Relaxed surfaces of ZrCa2S4 (Cmmm)

Miller indices refer to the conventional cell with roughly a = 8.2 Å, b = 11.2 Å, c = 3.9 Å. A slab's termination, or an adsorbate's site, needn't be the most stable one. Unless it was free, the lattice is the bulk crystal's, which may come from another functional.

A (201) slab (8 Ca, 16 S and 4 Zr atoms), relaxed in r2SCAN+rVV10:
28
Lattice="7.8797 0 0 -0.0134 7.8797 0 0 0 23.7166" pbc="T T F"
S 5.562 2.046 7.646
S 2.037 5.566 7.646
S 5.564 5.573 7.553
Ca 7.705 3.872 7.709
Ca 3.859 7.712 7.709
S 1.983 1.987 7.892
Zr 3.88 3.887 8.07
Zr 1.832 1.835 10.43
Ca 5.839 1.857 10.449
Ca 1.847 5.843 10.449
S 3.7 0.065 10.474
S 0.059 3.7 10.474
S 3.724 3.73 10.513
S 0.037 0.037 10.644
S 1.835 1.838 13.073
S 6.051 1.81 13.243
S 6.015 6.025 13.203
S 1.8 6.055 13.243
Zr 0.04 0.04 13.287
Ca 3.912 0.018 13.267
Ca 0.011 3.912 13.267
Zr 5.858 5.868 15.646
S 7.755 7.768 15.825
Ca 5.88 2.043 16.008
Ca 2.033 5.883 16.008
S 7.702 4.189 16.07
S 4.176 7.709 16.07
S 4.175 4.182 16.164

A (010) slab (12 Ca, 24 S and 6 Zr atoms), relaxed in r2SCAN+rVV10:
42
Lattice="3.8408 0 0 0 16.1195 0 0 0 31.7495" pbc="T T F"
S 1.92 6.418 7.487
S 1.92 9.775 7.532
Zr 0 8.094 7.807
S 0 16.111 9.932
Ca 1.92 5.943 10.248
S 0 8.06 10.246
Ca 1.92 1.841 10.339
Ca 1.92 10.175 10.308
Ca 1.92 14.273 10.395
S 0 3.939 10.462
S 0 12.177 10.528
Zr 0 3.984 13.048
S 1.92 5.745 13.026
S 1.92 2.235 13.09
S 1.92 10.373 13.089
Zr 0 12.134 13.111
S 1.92 13.883 13.152
S 0 4.028 15.624
S 0 12.092 15.693
Ca 1.92 6.045 15.809
Ca 1.92 2.015 15.875
Ca 1.92 10.075 15.875
Ca 1.92 14.104 15.94
S 0 0.002 16.125
S 0 8.058 16.056
S 1.92 6.266 18.598
Zr 0 8.015 18.638
Zr 0 0.046 18.701
S 1.92 1.795 18.66
S 1.92 9.777 18.66
S 1.92 14.404 18.724
S 0 7.972 21.221
S 0 0.091 21.288
Ca 1.92 2.189 21.411
Ca 1.92 5.876 21.354
Ca 1.92 9.974 21.441
S 0 12.089 21.504
Ca 1.92 14.207 21.502
S 0 4.038 21.817
Zr 0 12.056 23.942
S 1.92 10.375 24.217
S 1.92 13.731 24.262
